Relaxed surfaces of Sr4Ru4O11 (Pm)

Miller indices refer to the conventional cell with roughly a = 5.6 Å, b = 7.9 Å, c = 5.6 Å, beta = 90.0°. A slab's termination, or an adsorbate's site, needn't be the most stable one. Unless it was free, the lattice is the bulk crystal's, which may come from another functional.

A (010) slab with OH added as an adsorbate (1 H, 12 O, 4 Ru and 4 Sr atoms, net moment 4.7 μB), relaxed in RPBE with the first 9 atoms held:
21
Lattice="5.635 0 0 0.0105 5.6467 0 0 0 21.6265" pbc="T T F"
O 4.334 4.499 6.592
O 4.309 1.73 6.732
Ru 2.899 0.284 6.771
Ru 0.044 3.129 6.776
O 1.47 4.51 6.824
O 1.463 1.721 6.892
O 3.255 0.084 8.644
Sr 0.111 0.313 8.644
Sr 2.906 3.127 8.644
O 1.579 1.805 10.234
O 1.239 4.61 10.479
Ru 2.81 0.252 10.691
O 4.485 1.417 10.735
Ru 0.092 3.003 10.807
O 4.076 4.204 10.892
O 2.538 0.438 12.573
Sr 5.57 0.049 12.704
O 0.373 2.832 12.672
Sr 2.965 3.049 12.817
O 4.284 4.403 14.405
H 3.88 4.827 15.176

A (010) slab with OH added as an adsorbate (1 H, 12 O, 4 Ru and 4 Sr atoms, net moment 3.9 μB), relaxed in RPBE with the first 10 atoms held:
21
Lattice="5.635 0 0 0.0105 5.6467 0 0 0 21.6265" pbc="T T F"
O 2.653 0.189 6.476
O 0.248 2.974 6.458
Sr 2.834 2.799 6.697
Sr 0.121 5.644 6.703
O 4.477 1.384 8.314
O 4.106 4.184 8.288
Ru 2.876 0.149 8.492
Ru 0.081 2.978 8.476
O 1.627 1.747 8.797
O 1.286 4.536 8.774
O 3.186 0.1 10.449
Sr 2.919 3.093 10.634
Sr 0.121 0.252 10.653
O 1.5 1.678 12.28
O 1.51 4.441 12.261
O 4.358 1.674 12.402
Ru 0.097 3.073 12.403
Ru 2.965 0.247 12.482
O 4.392 4.444 12.499
O 2.812 0.246 14.397
H 2.117 0.875 14.669

A (010) slab with OH added as an adsorbate (1 H, 12 O, 4 Ru and 4 Sr atoms, net moment 3.7 μB), relaxed in RPBE with the first 10 atoms held:
21
Lattice="5.635 0 0 0.0105 5.6467 0 0 0 21.6265" pbc="T T F"
O 2.653 0.189 6.476
O 0.248 2.974 6.458
Sr 2.834 2.799 6.697
Sr 0.121 5.644 6.703
O 4.477 1.384 8.314
O 4.106 4.184 8.288
Ru 2.876 0.149 8.492
Ru 0.081 2.978 8.476
O 1.627 1.747 8.797
O 1.286 4.536 8.774
O 5.343 3.155 10.519
O 3.264 5.609 10.508
Sr 0.048 0.162 10.604
Sr 2.883 3.103 10.572
Ru 2.77 0.316 12.436
Ru 0.114 2.917 12.455
O 1.555 4.375 12.466
O 4.184 1.723 12.624
O 1.376 1.549 12.708
O 4.475 4.634 12.806
H 4.916 5.073 13.551

A (010) slab (22 O, 8 Ru and 8 Sr atoms, net moment 11 μB), relaxed in r2SCAN with the first 17 atoms held:
38
Lattice="5.5636 0 0 0.0168 5.5497 0 0 0 29.3367" pbc="T T F"
Ru 2.838 0.149 11.777
Ru 0.081 2.927 11.756
O 4.399 1.387 11.925
O 4.09 4.142 11.969
Sr 0.007 0.034 13.769
O 2.509 0.198 13.769
Sr 2.866 2.811 13.769
O 0.332 2.907 13.769
O 4.399 1.387 15.612
O 4.09 4.142 15.568
Ru 2.838 0.149 15.76
Ru 0.081 2.927 15.782
O 1.596 1.703 16.044
O 1.301 4.44 16.006
O 3.192 0.083 17.703
Sr 0.1 0.277 17.703
Sr 2.898 3.04 17.703
O 4.34 4.406 7.783
Ru 2.904 0.265 7.855
O 4.287 1.671 7.882
Ru 0.107 3.049 7.859
O 1.523 4.42 7.934
O 1.485 1.676 8.023
Sr 0.128 0.265 9.678
Sr 2.902 3.053 9.698
O 3.241 0.027 9.919
O 1.6 1.718 11.422
O 1.278 4.462 11.485
O 1.639 1.718 19.457
O 1.306 4.48 19.493
Ru 2.86 0.152 19.693
Ru 0.094 2.934 19.714
O 4.426 1.37 19.776
O 4.082 4.136 19.826
Sr 0.109 0.069 21.459
Sr 2.812 2.816 21.46
O 2.651 0.205 21.683
O 0.189 2.912 21.715

A (102) slab (55 O, 20 Ru and 20 Sr atoms, net moment 33.3 μB), relaxed in r2SCAN with the first 38 atoms held:
95
Lattice="7.868 0 0 0 12.4307 0 0 0 28.1435" pbc="T T F"
Sr 3.934 8.411 11.736
Ru 2.013 2.313 11.756
Ru 5.855 2.313 11.756
Sr 0 8.63 11.81
O 0 2.218 11.988
O 2.237 0.412 12.163
O 5.631 0.412 12.163
O 1.799 6.891 12.304
O 6.069 6.891 12.304
O 0 11.124 12.668
Sr 3.934 4.67 12.965
Sr 0 4.929 12.992
Ru 1.991 11.02 12.984
Ru 5.877 11.02 12.984
O 3.934 10.919 13.33
O 2.276 2.724 13.659
O 5.592 2.724 13.659
O 1.843 9.211 13.821
O 6.025 9.211 13.821
Sr 3.934 0.943 14.22
Ru 2.013 7.276 14.239
Ru 5.855 7.276 14.239
Sr 0 1.162 14.294
O 0 7.181 14.472
O 2.237 5.375 14.647
O 5.631 5.375 14.647
O 1.799 11.854 14.788
O 6.069 11.854 14.788
O 0 3.656 15.152
Sr 3.934 9.633 15.449
Ru 1.991 3.552 15.468
Ru 5.877 3.552 15.468
Sr 0 9.892 15.476
O 3.934 3.451 15.814
O 2.276 7.687 16.143
O 5.592 7.687 16.143
O 1.843 1.743 16.304
O 6.025 1.743 16.304
O 0 9.019 8.058
O 0 1.094 8.329
Sr 3.934 6.907 8.251
O 1.68 11.285 8.364
O 6.188 11.285 8.364
Ru 1.935 0.693 8.46
Ru 5.933 0.693 8.46
O 3.934 0.826 8.499
O 2.194 5.18 8.739
O 5.674 5.18 8.739
Sr 0 3.746 9.21
Ru 1.427 9.619 9.199
Ru 6.441 9.619 9.199
Sr 3.934 3.52 9.357
O 2.163 7.858 9.708
O 5.705 7.858 9.708
O 1.924 2.118 9.785
O 5.944 2.118 9.785
O 0 6.01 10.375
Ru 1.941 6.025 10.466
Ru 5.927 6.025 10.466
Sr 3.934 11.901 10.587
O 3.934 6.02 10.726
Sr 0 12.394 10.678
O 2.184 10.207 11.055
O 5.684 10.207 11.055
O 1.917 4.256 11.401
O 5.951 4.256 11.401
Sr 0 6.145 16.617
Ru 2.102 12.223 16.745
Ru 5.766 12.223 16.745
Sr 3.934 5.935 16.889
O 0 12.11 16.878
O 2.262 10.276 17.149
O 5.606 10.276 17.149
O 1.878 4.464 17.206
O 5.99 4.464 17.206
O 0 8.706 17.628
Sr 0 1.987 18.037
Ru 1.988 8.474 18.006
Ru 5.88 8.474 18.006
Sr 3.934 2.25 18.196
O 3.934 8.243 18.307
O 2.292 0.172 18.573
O 5.576 0.172 18.573
O 1.585 6.659 18.74
O 6.283 6.659 18.74
Sr 0 10.91 18.964
Ru 1.166 4.741 19.118
Ru 6.702 4.741 19.118
Sr 3.934 10.656 19.184
O 1.793 3.087 19.497
O 6.075 3.087 19.497
O 1.734 9.347 19.722
O 6.134 9.347 19.722
Sr 0 7.643 20.382
O 0 5.25 20.642

A (110) slab (33 O, 12 Ru and 12 Sr atoms, net moment 24 μB), relaxed in r2SCAN with the first 21 atoms held:
57
Lattice="5.5636 0 0 0.0168 9.6283 0 0 0 29.0483" pbc="T T F"
Ru 0.081 6.471 12.235
Ru 2.838 1.713 12.278
O 1.596 5.551 13.084
Sr 0.1 3.375 13.293
O 4.073 0.659 13.44
O 1.284 1.188 13.448
O 0.332 8.105 13.412
O 3.192 3.263 13.451
Sr 2.866 8.05 13.49
O 4.399 5.723 13.591
Ru 2.838 4.888 14.518
Ru 0.064 0.133 14.556
O 1.284 3.962 15.404
Sr 2.881 1.768 15.57
O 2.509 6.544 15.625
O 4.399 8.736 15.716
O 1.596 9.271 15.707
Sr 5.571 6.449 15.759
O 4.073 4.148 15.9
Ru 0.064 3.273 16.77
Ru 2.838 8.143 16.813
O 0.707 1.537 7.281
Ru 0.233 0.096 8.109
O 1.513 8.487 8.403
Sr 0.174 6.211 8.538
O 3.372 6.702 8.916
Sr 2.773 2.097 8.95
O 4.271 4.038 9.007
O 4.232 9.472 9.04
O 1.391 4.244 9.05
Ru 2.855 8.136 9.918
Ru 0.069 3.394 10.072
O 1.248 7.095 10.726
Sr 2.877 5.068 10.893
O 2.432 0.121 11.089
O 4.384 2.271 11.151
O 1.622 2.784 11.186
Sr 5.517 0 11.337
O 4.097 7.449 11.412
O 1.557 2.474 17.745
O 3.15 0.146 17.844
Sr 2.773 4.875 17.798
Sr 0.086 0.173 17.891
O 4.062 7.11 18.009
O 1.313 7.58 18.009
O 4.365 2.568 18.084
O 0.274 4.895 18.32
Ru 2.883 1.638 19.09
Ru 0.08 6.596 19.226
O 1.434 0.749 19.936
Sr 2.881 8.354 20.048
O 4.216 0.815 20.159
Sr 0.099 2.816 20.18
O 2.757 3.227 20.462
O 4.393 6.08 20.646
O 1.461 6.222 20.557
Ru 2.874 5.041 20.76

A (201) slab (55 O, 20 Ru and 20 Sr atoms, net moment 36 μB), relaxed in r2SCAN with the first 34 atoms held:
95
Lattice="7.868 0 0 0 12.4493 0 0 0 27.7004" pbc="T T F"
Sr 0 8.631 11.525
O 3.934 2.086 11.632
O 2.237 4.325 11.849
O 5.631 4.325 11.849
O 2.276 10.262 11.951
O 5.592 10.262 11.951
Sr 3.934 12.236 12.56
Ru 2.013 6.092 12.66
Ru 5.855 6.092 12.66
Sr 0 12.427 12.736
O 0 5.876 12.79
O 1.799 1.961 13.36
O 6.069 1.961 13.36
O 1.843 7.893 13.483
O 6.025 7.893 13.483
O 0 10.115 13.705
Sr 3.934 3.52 13.814
Ru 1.991 9.843 13.896
Ru 5.877 9.843 13.896
Sr 0 3.65 14.005
O 3.934 9.555 14.112
O 2.237 11.794 14.329
O 5.631 11.794 14.329
O 2.276 5.282 14.431
O 5.592 5.282 14.431
Sr 3.934 7.256 15.04
Ru 2.013 1.112 15.14
Ru 5.855 1.112 15.14
Sr 0 7.447 15.216
O 0 0.896 15.27
O 1.799 9.431 15.84
O 6.069 9.431 15.84
O 1.843 2.912 15.963
O 6.025 2.912 15.963
O 0 3.2 6.834
Sr 0 9.934 8.042
Ru 1.261 3.775 8.092
Ru 6.607 3.775 8.092
O 2.072 5.403 8.266
O 5.796 5.403 8.266
O 1.871 11.842 8.423
O 5.997 11.842 8.423
O 0 7.454 8.568
Sr 3.934 0.867 8.981
Ru 1.967 7.248 8.98
Ru 5.901 7.248 8.98
Sr 0 0.871 9.276
O 3.934 7.078 9.26
O 2.046 9.222 9.316
O 5.822 9.222 9.316
O 2.212 2.721 9.359
O 5.656 2.721 9.359
Sr 3.934 4.7 10
Ru 2.076 11.003 10.121
Ru 5.792 11.003 10.121
O 0 10.924 10.327
Sr 0 5.058 10.503
O 1.711 6.961 10.894
O 6.157 6.961 10.894
O 1.891 0.381 10.992
O 5.977 0.381 10.992
O 0 2.598 11.206
Sr 3.934 8.523 11.288
Ru 1.986 2.353 11.398
Ru 5.882 2.353 11.398
O 0 5.143 16.21
Sr 3.934 10.913 16.286
Ru 1.983 4.845 16.397
Ru 5.885 4.845 16.397
Sr 0 11.037 16.43
O 3.934 4.56 16.606
O 2.185 6.8 16.778
O 5.683 6.8 16.778
O 2.473 0.345 16.882
O 5.395 0.345 16.882
O 0 8.447 17.645
Ru 2.019 8.586 17.657
Ru 5.849 8.586 17.657
Sr 3.934 2.393 17.858
Sr 0 2.57 17.901
O 1.784 4.523 18.294
O 6.084 4.523 18.294
O 2.173 10.391 18.38
O 5.695 10.391 18.38
O 0 12.354 18.489
Sr 3.934 6.014 18.659
Sr 0 6.229 18.681
Ru 2 12.427 18.729
Ru 5.868 12.427 18.729
O 1.939 1.702 19.271
O 5.929 1.702 19.271
O 2.362 7.819 19.35
O 5.506 7.819 19.35
O 3.934 12.212 19.275
Sr 3.934 9.747 19.923
